Relaxed structures: I4/mmm Mn2Au(001) on Cmcm HfSi2(010)

5 cells of Mn2Au(001) on 4 of HfSi2(010), with [120] along [001]; the film is strained by −1.3% and −1.6% in the plane and +1.6% along its normal. The learned potential PET-MAD placed the film on the substrate, for up to three pairs of terminations. DFT then relaxed up to 6 Å on each side of the interface, with the rest of the substrate held and the rest of the film rigid, and the same atoms of each slab alone.

The interface (15 Au, 16 Hf, 30 Mn and 32 Si atoms), relaxed in r2SCAN+rVV10:
93
Lattice="7.2765 0 0 0 7.299 0 0 0 38.4" pbc="T T F"
Hf 2.725 3.647 6.696
Hf 6.364 3.647 6.696
Hf 2.725 7.297 6.696
Hf 6.364 7.297 6.696
Si 0.906 1.823 6.902
Si 4.545 1.823 6.902
Si 0.906 5.472 6.902
Si 4.545 5.472 6.902
Si 2.728 1.821 8.689
Si 6.366 1.821 8.689
Si 2.728 5.471 8.689
Si 6.366 5.471 8.689
Hf 0.909 3.647 9.532
Hf 4.547 3.647 9.532
Hf 0.909 7.296 9.532
Hf 4.547 7.296 9.532
Si 2.729 0 11.607
Si 6.367 0 11.607
Si 0.91 1.825 11.604
Si 4.548 1.825 11.604
Si 2.729 3.65 11.607
Si 6.367 3.65 11.607
Si 0.91 5.474 11.604
Si 4.548 5.474 11.604
Hf 2.729 1.825 13.706
Hf 6.367 1.825 13.706
Hf 2.729 5.474 13.706
Hf 6.367 5.474 13.706
Si 0.908 3.657 14.421
Si 4.549 3.657 14.407
Si 0.912 7.291 14.421
Si 4.547 7.291 14.407
Si 2.717 3.659 15.972
Si 6.372 3.67 15.973
Si 2.725 7.278 15.973
Si 6.38 7.29 15.972
Hf 4.548 1.825 16.626
Hf 0.91 1.825 16.712
Hf 4.548 5.474 16.705
Hf 0.91 5.474 16.813
Si 4.716 0.044 18.735
Si 2.779 1.657 18.729
Si 6.319 1.992 18.729
Si 4.383 3.605 18.735
Si 2.81 5.442 18.947
Si 6.289 5.505 18.947
Si 0.946 0.081 18.955
Si 0.876 3.568 18.956
Mn 6.396 0.537 20.549
Mn 2.703 3.113 20.548
Mn 5.853 3.672 20.541
Mn 3.248 7.275 20.542
Mn 0.912 5.475 20.579
Mn 4.55 1.825 21.807
Mn 3.18 4.957 21.95
Mn 1.424 0.451 21.957
Mn 0.4 3.199 21.957
Mn 5.921 5.991 21.95
Au 6.603 1.052 23.349
Au 2.498 2.598 23.35
Au 5.321 3.886 23.343
Au 3.78 7.063 23.344
Au 0.912 5.474 23.378
Mn 1.602 0.405 24.78
Mn 0.222 3.245 24.78
Mn 3.136 4.784 24.779
Mn 5.965 6.165 24.779
Mn 4.55 1.825 24.871
Mn 6.733 1.095 26.16
Mn 2.368 2.555 26.16
Mn 5.278 4.015 26.16
Mn 0.912 5.474 26.16
Mn 3.823 6.934 26.16
Au 1.64 0.365 27.608
Au 4.551 1.825 27.608
Au 0.185 3.285 27.608
Au 3.095 4.745 27.608
Au 6.006 6.204 27.608
Mn 6.733 1.095 29.056
Mn 2.368 2.555 29.056
Mn 5.278 4.015 29.056
Mn 0.912 5.474 29.056
Mn 3.823 6.934 29.056
Mn 1.64 0.365 30.452
Mn 4.551 1.825 30.452
Mn 0.185 3.285 30.452
Mn 3.095 4.745 30.452
Mn 6.006 6.204 30.452
Au 6.733 1.095 31.901
Au 2.368 2.555 31.901
Au 5.278 4.015 31.901
Au 0.912 5.474 31.901
Au 3.823 6.934 31.901

The strained slab of I4/mmm Mn2Au(001) alone (15 Au and 30 Mn atoms), relaxed in r2SCAN+rVV10:
45
Lattice="7.2765 0 0 0 7.299 0 0 0 25.6" pbc="T T F"
Mn 6.735 1.096 7.114
Mn 2.369 2.555 7.114
Mn 5.279 4.015 7.114
Mn 0.913 5.475 7.114
Mn 3.824 6.935 7.114
Mn 1.641 0.366 8.467
Mn 4.552 1.826 8.467
Mn 0.186 3.285 8.467
Mn 3.096 4.745 8.467
Mn 6.007 6.205 8.467
Au 6.735 1.096 9.949
Au 2.369 2.555 9.949
Au 5.279 4.015 9.949
Au 0.913 5.475 9.949
Au 3.824 6.935 9.949
Mn 1.641 0.366 11.39
Mn 4.552 1.826 11.39
Mn 0.186 3.285 11.39
Mn 3.096 4.745 11.39
Mn 6.007 6.205 11.39
Mn 6.735 1.096 12.774
Mn 2.369 2.555 12.774
Mn 5.279 4.015 12.774
Mn 0.913 5.475 12.774
Mn 3.824 6.935 12.774
Au 1.641 0.366 14.222
Au 4.552 1.826 14.222
Au 0.186 3.285 14.222
Au 3.096 4.745 14.222
Au 6.007 6.205 14.222
Mn 6.735 1.096 15.671
Mn 2.369 2.555 15.671
Mn 5.279 4.015 15.671
Mn 0.913 5.475 15.671
Mn 3.824 6.935 15.671
Mn 1.641 0.366 17.067
Mn 4.552 1.826 17.067
Mn 0.186 3.285 17.067
Mn 3.096 4.745 17.067
Mn 6.007 6.205 17.067
Au 6.735 1.096 18.515
Au 2.369 2.555 18.515
Au 5.279 4.015 18.515
Au 0.913 5.475 18.515
Au 3.824 6.935 18.515

The interface (15 Au, 16 Hf, 30 Mn and 32 Si atoms), relaxed in r2SCAN+rVV10:
93
Lattice="7.2765 0 0 0 7.299 0 0 0 40.32" pbc="T T F"
Si 2.727 1.825 7.068
Si 6.366 1.825 7.068
Si 2.727 5.474 7.068
Si 6.366 5.474 7.068
Hf 0.907 0 7.771
Hf 4.545 0 7.771
Hf 0.907 3.649 7.771
Hf 4.545 3.649 7.771
Si 2.725 0.003 9.844
Si 6.363 0.003 9.844
Si 0.908 1.827 9.839
Si 4.546 1.827 9.839
Si 2.725 3.652 9.844
Si 6.363 3.652 9.844
Si 0.908 5.477 9.839
Si 4.546 5.477 9.839
Hf 2.729 1.825 11.954
Hf 6.367 1.825 11.954
Hf 2.729 5.474 11.954
Hf 6.367 5.474 11.954
Si 0.91 0 12.713
Si 4.548 0 12.713
Si 0.91 3.65 12.713
Si 4.548 3.65 12.713
Si 2.729 0 14.265
Si 6.367 0 14.265
Si 2.729 3.65 14.265
Si 6.367 3.65 14.265
Hf 0.91 1.825 15.023
Hf 4.548 1.825 15.023
Hf 0.91 5.474 15.023
Hf 4.548 5.474 15.023
Si 6.398 1.818 17.132
Si 0.902 3.649 17.112
Si 4.548 3.649 17.128
Si 0.947 -0.001 17.165
Si 2.735 1.786 17.16
Si 2.737 5.49 17.195
Si 6.364 5.491 17.165
Si 4.558 7.285 17.212
Hf 6.528 0.081 19.247
Hf 2.658 3.587 19.172
Hf 6.391 3.626 19.172
Hf 2.659 0.005 19.358
Si 4.652 1.711 19.989
Si 0.676 5.413 20.422
Si 1.053 1.955 20.516
Si 4.431 3.86 21.027
Mn 5.37 6.033 21.62
Mn 0.769 0.011 21.946
Mn 3.305 1.616 21.915
Mn 6.446 2.787 21.938
Mn 2.223 4.328 21.947
Mn 0.019 5.089 23.209
Mn 2.972 6.576 23.17
Mn 5.774 0.746 23.254
Mn 1.343 2.219 23.312
Mn 4.357 3.67 23.428
Au 3.591 1.452 24.708
Au 6.524 2.933 24.738
Au 2.154 4.416 24.713
Au 5.122 5.872 24.681
Au 0.737 7.282 24.701
Mn 5.813 0.745 26.144
Mn 2.917 6.571 26.143
Mn 1.442 2.201 26.153
Mn 4.341 3.668 26.159
Mn 7.262 5.119 26.157
Mn 0.718 0.012 27.515
Mn 3.628 1.471 27.515
Mn 6.539 2.931 27.515
Mn 2.173 4.391 27.515
Mn 5.083 5.851 27.515
Au 5.811 0.741 28.963
Au 1.445 2.201 28.963
Au 4.356 3.661 28.963
Au 7.266 5.121 28.963
Au 2.901 6.581 28.963
Mn 0.718 0.012 30.411
Mn 3.628 1.471 30.411
Mn 6.539 2.931 30.411
Mn 2.173 4.391 30.411
Mn 5.083 5.851 30.411
Mn 5.811 0.741 31.807
Mn 1.445 2.201 31.807
Mn 4.356 3.661 31.807
Mn 7.266 5.121 31.807
Mn 2.901 6.581 31.807
Au 0.718 0.012 33.256
Au 3.628 1.471 33.256
Au 6.539 2.931 33.256
Au 2.173 4.391 33.256
Au 5.083 5.851 33.256

The interface (15 Au, 16 Hf, 30 Mn and 32 Si atoms), relaxed in r2SCAN+rVV10:
93
Lattice="7.2765 0 0 0 7.299 0 0 0 40.32" pbc="T T F"
Si 0.906 1.823 7.245
Si 4.544 1.823 7.245
Si 0.906 5.472 7.245
Si 4.544 5.472 7.245
Si 2.729 0.003 7.254
Si 6.367 0.003 7.254
Si 2.729 3.653 7.254
Si 6.367 3.653 7.254
Hf 2.728 1.822 9.399
Hf 6.366 1.822 9.399
Hf 2.728 5.472 9.399
Hf 6.366 5.472 9.399
Si 0.909 3.647 10.059
Si 4.547 3.647 10.059
Si 0.909 7.297 10.059
Si 4.547 7.297 10.059
Si 2.729 0 11.637
Si 6.367 0 11.637
Si 2.729 3.65 11.637
Si 6.367 3.65 11.637
Hf 0.91 1.825 12.395
Hf 4.548 1.825 12.395
Hf 0.91 5.474 12.395
Hf 4.548 5.474 12.395
Si 0.91 0 14.495
Si 4.548 0 14.495
Si 2.729 1.825 14.497
Si 6.367 1.825 14.497
Si 0.91 3.65 14.495
Si 4.548 3.65 14.495
Si 2.729 5.474 14.497
Si 6.367 5.474 14.497
Hf 6.367 0.044 16.581
Hf 6.368 3.606 16.581
Hf 2.725 3.71 16.612
Hf 2.734 7.239 16.611
Si 0.934 1.812 17.356
Si 4.526 1.838 17.357
Si 0.741 5.467 17.552
Si 4.719 5.482 17.552
Si 2.731 1.826 18.926
Si 6.368 1.825 18.925
Si 2.73 5.475 18.856
Hf 0.867 3.608 19.55
Hf 4.594 0.042 19.551
Hf 4.486 3.698 19.555
Hf 0.976 7.253 19.554
Si 6.372 5.475 20.599
Mn 2.734 1.827 21.4
Mn 6.874 0.408 21.808
Mn 5.87 3.244 21.808
Mn 1.342 4.986 21.812
Mn 4.133 5.963 21.816
Mn 4.776 1.075 23.027
Mn 0.697 2.577 23.027
Mn 3.499 3.879 23.018
Mn 1.974 7.072 23.018
Mn 6.376 5.474 23.208
Au 7.067 0.424 24.531
Au 5.683 3.228 24.531
Au 1.342 4.772 24.533
Au 4.132 6.179 24.534
Au 2.736 1.826 24.57
Mn 4.907 1.071 25.982
Mn 0.566 2.581 25.982
Mn 3.494 4.002 25.98
Mn 6.375 5.475 25.957
Mn 1.98 6.949 25.98
Mn 7.103 0.366 27.345
Mn 2.737 1.826 27.345
Mn 5.647 3.286 27.345
Mn 1.281 4.746 27.345
Mn 4.192 6.205 27.345
Au 4.92 1.096 28.793
Au 0.554 2.556 28.793
Au 3.464 4.016 28.793
Au 6.375 5.476 28.793
Au 2.009 6.935 28.793
Mn 7.103 0.366 30.242
Mn 2.737 1.826 30.242
Mn 5.647 3.286 30.242
Mn 1.281 4.746 30.242
Mn 4.192 6.205 30.242
Mn 4.92 1.096 31.638
Mn 0.554 2.556 31.638
Mn 3.464 4.016 31.638
Mn 6.375 5.476 31.638
Mn 2.009 6.935 31.638
Au 7.103 0.366 33.086
Au 2.737 1.826 33.086
Au 5.647 3.286 33.086
Au 1.281 4.746 33.086
Au 4.192 6.205 33.086
